Relaxed point defects in La2Pd2O7 (Fd-3m)

Each is one defect in a periodic cell, named by the atoms that it adds and removes. Nearby atoms may have rearranged, and its site needn't be the most stable one. Unless it was free, the lattice is the bulk crystal's, which may come from another functional.

N in place of one O atom (La16NO55Pd16, charge -1), loosely relaxed in r2SCAN:
88
Lattice="0 10.5088 0 -10.5088 0 0 0 0 10.5088" pbc="T T T"
Pd -5.263 5.249 0.002
La -7.874 7.905 0.016
Pd -7.891 2.574 0.053
O -1.31 9.185 0.85
O -6.562 3.931 0.875
N -7.019 1.313 1.309
O -3.916 1.316 1.309
O -0.852 1.311 1.312
O -9.215 3.456 1.304
O -3.922 4.419 1.299
O -9.186 6.57 1.312
O -6.099 6.567 1.311
O -1.773 6.568 1.311
O -3.922 8.722 1.322
O -9.212 9.684 1.314
O -1.309 3.953 1.781
O -6.56 9.203 1.757
Pd -7.888 0.047 2.578
La -2.623 0 2.625
La -5.222 2.637 2.633
Pd -0.009 2.628 2.625
La -7.874 5.232 2.609
Pd -2.624 5.262 2.625
La -10.488 7.881 2.648
Pd -5.261 7.884 2.619
O -9.213 1.311 3.449
O -3.952 6.561 3.474
O -6.56 0.869 3.931
O -1.31 1.776 3.95
O -9.673 3.938 3.934
O -6.562 3.945 3.944
O -3.463 3.947 3.947
O -1.318 6.105 3.944
O -6.588 7.037 3.928
O -4.422 9.196 3.937
O -1.322 9.191 3.944
O -8.769 9.161 3.973
O -3.923 1.302 4.411
O -9.189 6.543 4.406
Pd -5.261 0.004 5.249
La -7.873 2.609 5.226
Pd -0.004 5.252 5.25
La -2.642 7.885 5.249
Pd -2.625 2.626 5.26
La -5.273 5.262 5.265
Pd -7.899 7.875 5.258
La -10.487 10.486 5.253
O -1.317 3.945 6.11
O -6.588 9.205 6.098
O -9.187 4.416 6.538
O -9.186 1.313 6.564
O -6.099 1.312 6.566
O -1.773 1.314 6.567
O -3.951 3.48 6.562
O -7.008 6.567 6.566
O -3.939 6.569 6.566
O -0.842 6.567 6.567
O -9.188 8.726 6.591
O -3.951 9.659 6.571
O -6.59 3.927 7.042
O -1.317 9.19 7.03
La -7.873 0.015 7.902
Pd -2.624 0 7.872
Pd -5.263 2.622 7.884
La -10.483 2.652 7.879
La -2.642 5.25 7.883
Pd -7.899 5.259 7.874
La -5.276 7.871 7.873
Pd -0.003 7.884 7.881
O -3.923 1.326 8.715
O -9.186 6.596 8.715
O -1.309 0.845 9.182
O -6.562 1.75 9.204
O -4.423 3.938 9.195
O -1.317 3.947 9.189
O -8.772 3.976 9.158
O -6.589 6.091 9.206
O -1.317 7.025 9.188
O -9.672 9.2 9.196
O -6.564 9.19 9.191
O -3.463 9.186 9.186
O -9.213 1.32 9.677
O -3.951 6.57 9.652
La -2.618 2.63 10.504
La -10.481 5.259 10.482
Pd -2.624 7.874 10.507
La -5.221 10.5 10.497
Pd -0.008 10.507 10.504

N in place of one O atom (La16NO55Pd16, charge +1), loosely relaxed in r2SCAN:
88
Lattice="0 10.5088 0 -10.5088 0 0 0 0 10.5088" pbc="T T T"
La -2.655 2.651 0.007
Pd -5.259 5.213 0.034
Pd -2.597 7.873 0.031
N -7.634 0.78 0.882
O -6.542 3.76 0.884
O -1.163 9.169 0.851
O -8.64 10.361 0.869
O -3.981 1.306 1.33
O -0.855 1.342 1.3
O -9.238 3.468 1.305
O -3.933 4.408 1.346
O -6.096 6.528 1.346
O -9.179 6.615 1.331
O -1.773 6.563 1.347
O -3.903 8.722 1.344
O -1.316 3.95 1.81
O -6.537 9.177 1.86
Pd -0.011 2.635 2.641
La -7.862 5.187 2.581
La -2.574 10.488 2.584
Pd -7.805 0.007 2.748
La -5.111 2.665 2.749
Pd -2.629 5.258 2.651
Pd -5.241 7.867 2.661
La -0.025 7.727 2.764
O -9.177 1.312 3.502
O -3.938 6.556 3.502
O -6.559 3.933 3.943
O -6.575 7.024 3.947
O -1.308 9.18 3.937
O -6.486 0.902 3.967
O -1.304 1.783 3.962
O -9.679 3.934 3.953
O -3.461 3.947 3.977
O -1.324 6.084 3.979
O -8.772 9.116 3.963
O -4.408 9.193 3.951
O -3.872 1.265 4.434
O -9.149 6.494 4.436
Pd -5.238 0.001 5.273
La -7.874 2.637 5.278
Pd -2.625 2.617 5.285
Pd -10.507 5.25 5.281
La -5.289 5.275 5.286
Pd -7.89 7.863 5.271
La -2.645 7.907 5.28
La -10.491 10.489 5.26
O -1.365 3.987 6.111
O -6.603 9.227 6.098
O -9.204 1.323 6.568
O -6.091 1.314 6.578
O -1.789 1.308 6.587
O -3.958 3.462 6.583
O -9.192 4.428 6.578
O -7.003 6.584 6.586
O -3.939 6.57 6.579
O -0.83 6.574 6.588
O -9.195 8.719 6.585
O -3.959 9.642 6.579
O -6.581 3.941 7.065
O -1.317 9.197 7.052
La -0.047 2.703 7.796
La -7.897 0.014 7.896
Pd -5.274 2.615 7.895
Pd -7.878 5.278 7.89
La -2.654 5.266 7.916
Pd -10.506 7.894 7.893
La -5.274 7.886 7.858
Pd -2.654 10.489 7.879
O -3.972 1.291 8.723
O -9.168 6.615 8.733
O -1.441 0.825 9.223
O -6.596 1.752 9.2
O -4.422 3.933 9.209
O -1.325 3.948 9.217
O -8.724 4.049 9.217
O -6.561 6.075 9.222
O -1.317 7.03 9.203
O -9.673 9.226 9.202
O -6.569 9.185 9.204
O -3.461 9.163 9.201
O -9.355 1.457 9.507
O -3.966 6.577 9.718
Pd -0.03 0.102 10.411
Pd -7.994 2.58 10.476
La -10.506 5.282 10.496
La -7.805 7.803 10.492
La -5.177 10.448 10.48

N in place of one O atom (La16NO55Pd16, atomic moments summing to 0.7 μB), loosely relaxed in r2SCAN:
88
Lattice="0 10.5088 0 -10.5088 0 0 0 0 10.5088" pbc="T T T"
Pd -7.898 2.587 0.038
Pd -5.258 5.247 0.004
La -7.876 7.889 0.004
O -1.314 9.185 0.841
O -6.556 3.917 0.881
N -7.102 1.314 1.311
O -3.931 1.319 1.309
O -0.855 1.314 1.312
O -9.213 3.464 1.313
O -3.924 4.42 1.306
O -9.19 6.566 1.311
O -6.1 6.566 1.31
O -1.777 6.569 1.312
O -3.924 8.723 1.315
O -9.214 9.674 1.308
O -1.313 3.952 1.791
O -6.557 9.219 1.752
Pd -7.901 0.041 2.583
Pd -0.011 2.63 2.629
La -7.873 5.243 2.622
Pd -2.625 5.268 2.625
La -10.496 7.878 2.645
Pd -5.258 7.886 2.614
La -2.615 10.504 2.629
La -5.169 2.667 2.666
O -9.215 1.316 3.457
O -3.956 6.57 3.467
O -6.558 0.875 3.914
O -9.674 3.94 3.938
O -6.56 3.936 3.938
O -1.318 6.104 3.943
O -6.581 7.044 3.926
O -4.421 9.199 3.931
O -1.316 9.192 3.943
O -1.315 1.785 3.95
O -3.462 3.957 3.956
O -8.743 9.178 3.956
O -3.926 1.307 4.411
O -9.191 6.553 4.406
Pd -5.261 0.003 5.243
La -7.875 2.621 5.244
La -2.634 7.886 5.248
Pd -2.628 2.624 5.267
La -5.28 5.267 5.266
Pd -0.004 5.254 5.253
Pd -7.892 7.88 5.253
La -10.495 10.488 5.257
O -1.319 3.944 6.108
O -6.582 9.206 6.094
O -9.191 1.315 6.566
O -6.099 1.311 6.565
O -1.776 1.312 6.565
O -3.956 3.476 6.568
O -9.192 4.415 6.552
O -7.021 6.568 6.566
O -3.938 6.568 6.565
O -0.842 6.568 6.568
O -9.191 8.725 6.581
O -3.956 9.668 6.563
O -6.581 3.928 7.05
O -1.317 9.191 7.03
La -7.876 0.005 7.888
La -10.497 2.649 7.877
Pd -5.258 2.617 7.883
La -2.635 5.248 7.885
Pd -7.892 5.255 7.879
La -5.279 7.868 7.866
Pd -0.004 7.883 7.881
Pd -2.624 10.507 7.867
O -3.923 1.318 8.713
O -9.192 6.582 8.717
O -1.313 0.835 9.182
O -6.556 1.746 9.217
O -4.422 3.934 9.198
O -1.314 3.945 9.189
O -8.744 3.958 9.177
O -6.581 6.086 9.205
O -1.319 7.025 9.189
O -9.674 9.197 9.195
O -6.56 9.198 9.199
O -3.464 9.178 9.177
O -9.212 1.312 9.668
O -3.955 6.565 9.659
La -2.607 2.636 10.497
La -10.497 5.257 10.485
Pd -2.624 7.869 10.507
La -5.165 10.472 10.469
Pd -0.009 10.507 10.505

N in place of one O atom (La16NO55Pd16, charge +3), loosely relaxed in r2SCAN:
88
Lattice="0 10.5088 0 -10.5088 0 0 0 0 10.5088" pbc="T T T"
Pd -7.86 2.604 0.022
La -0.001 5.259 0.024
O -1.289 9.19 0.835
O -6.543 3.93 0.881
O -6.993 1.316 1.317
O -0.809 1.309 1.309
O -3.953 4.408 1.32
O -6.084 6.549 1.309
O -1.755 6.581 1.317
O -3.906 8.75 1.29
O -9.164 9.665 1.299
O -4.02 1.388 1.384
O -9.128 3.466 1.367
O -9.096 6.497 1.395
O -1.283 3.932 1.762
O -6.55 9.199 1.767
Pd -7.86 0.02 2.605
La -2.608 0 2.609
Pd -10.474 2.625 2.625
La -5.294 2.592 2.595
Pd -2.591 5.243 2.58
La -7.829 5.252 2.628
La -10.501 7.895 2.596
Pd -5.236 7.898 2.597
O -3.93 6.537 3.432
O -9.128 1.365 3.461
O -3.41 3.839 3.836
O -6.541 0.873 3.929
O -1.286 1.756 3.933
O -9.64 3.947 3.948
O -1.324 6.082 3.937
O -6.556 7.096 3.878
O -4.391 9.202 3.916
O -1.296 9.192 3.939
O -8.745 9.281 3.913
O -3.957 1.323 4.398
O -9.21 6.564 4.386
La -4.941 5.086 5.06
Pd -2.596 2.582 5.242
Pd -0.041 5.248 5.249
La -2.618 7.902 5.248
Pd -7.91 7.962 5.15
Pd -5.239 10.496 5.243
La -10.505 0.025 5.255
La -7.82 2.626 5.253
N -7.48 5.288 5.302
O -1.329 3.938 6.089
O -6.544 9.131 6.072
O -7.386 6.164 6.169
O -9.093 1.397 6.495
O -3.946 3.444 6.523
O -4.061 6.457 6.453
O -6.087 1.301 6.554
O -1.758 1.321 6.58
O -9.21 4.394 6.564
O -0.88 6.561 6.562
O -9.191 8.743 6.553
O -3.927 9.659 6.564
O -1.302 9.191 7.027
O -6.57 3.869 7.111
La -10.5 2.596 7.895
Pd -5.24 2.597 7.898
La -2.628 5.239 7.897
La -5.121 7.92 7.92
Pd -0.001 7.872 7.873
La -7.866 10.486 7.864
Pd -2.603 10.508 7.879
Pd -7.911 5.148 7.969
O -3.905 1.294 8.74
O -9.193 6.551 8.738
O -6.547 6.062 9.14
O -1.285 0.83 9.187
O -6.549 1.758 9.202
O -4.395 3.916 9.2
O -1.296 3.938 9.191
O -1.307 7.019 9.184
O -9.656 9.181 9.182
O -6.535 9.157 9.16
O -3.44 9.176 9.176
O -8.748 3.911 9.284
O -9.161 1.298 9.66
O -3.927 6.561 9.652
La -2.605 2.61 10.506
Pd -5.239 5.244 10.499
La -7.864 7.861 10.489
Pd -2.603 7.881 10.506
Pd -10.48 10.502 10.502
La -5.237 10.494 10.495

N in place of one O atom (La16NO55Pd16, charge +2, atomic moments summing to 0.7 μB), loosely relaxed in r2SCAN:
88
Lattice="0 10.5088 0 -10.5088 0 0 0 0 10.5088" pbc="T T T"
Pd -7.86 2.611 0.027
La -2.615 2.615 0.008
La -10.501 5.256 0.02
O -1.305 9.206 0.83
O -6.548 3.94 0.886
O -6.99 1.321 1.321
O -0.811 1.309 1.311
O -3.961 4.412 1.324
O -6.085 6.561 1.294
O -1.757 6.584 1.317
O -3.904 8.758 1.281
O -9.16 9.668 1.296
O -4.036 1.4 1.395
O -9.131 3.469 1.371
O -9.109 6.514 1.38
O -1.286 3.933 1.762
O -6.553 9.204 1.764
Pd -7.86 0.025 2.612
La -2.619 0.011 2.615
Pd -10.477 2.627 2.629
La -5.311 2.609 2.611
Pd -2.593 5.245 2.585
La -10.504 7.917 2.588
Pd -5.236 7.904 2.589
La -7.851 5.277 2.654
O -3.927 6.548 3.427
O -9.131 1.37 3.464
O -3.419 3.836 3.833
O -6.546 0.877 3.937
O -1.287 1.756 3.936
O -9.638 3.946 3.948
O -1.322 6.08 3.938
O -6.548 7.099 3.861
O -4.39 9.204 3.912
O -1.305 9.21 3.935
O -8.737 9.296 3.93
O -9.28 6.647 4.333
O -3.964 1.327 4.402
La -4.943 5.113 5.094
Pd -7.914 7.93 5.141
Pd -2.598 2.588 5.243
N -7.388 5.198 5.208
La -2.603 7.898 5.249
Pd -5.242 10.49 5.247
La -10.499 0.02 5.254
La -7.843 2.653 5.277
Pd -0.02 5.249 5.251
O -1.327 3.938 6.087
O -7.339 6.107 6.111
O -6.529 9.102 6.078
O -9.106 1.383 6.512
O -3.939 3.438 6.537
O -4.011 6.481 6.477
O -6.087 1.29 6.564
O -1.76 1.321 6.583
O -9.282 4.338 6.649
O -0.865 6.561 6.561
O -9.185 8.727 6.553
O -3.92 9.657 6.557
O -1.295 9.195 7.024
O -6.559 3.855 7.112
La -10.504 2.587 7.917
Pd -5.24 2.59 7.905
Pd -7.916 5.139 7.936
La -2.609 5.242 7.894
Pd -10.504 7.871 7.871
La -5.137 7.902 7.9
La -7.861 10.475 7.851
Pd -2.604 10.502 7.882
O -9.187 6.549 8.723
O -3.905 1.286 8.75
O -6.533 6.069 9.107
O -1.302 0.824 9.203
O -6.553 1.757 9.206
O -4.392 3.913 9.202
O -1.304 3.935 9.209
O -1.299 7.016 9.19
O -9.651 9.181 9.182
O -6.532 9.161 9.164
O -3.449 9.166 9.166
O -8.739 3.928 9.298
O -9.157 1.296 9.663
O -3.919 6.555 9.65
Pd -5.243 5.247 10.491
La -7.862 7.85 10.476
Pd -2.603 7.883 10.5
Pd -10.483 10.501 10.501
La -5.24 10.496 10.497
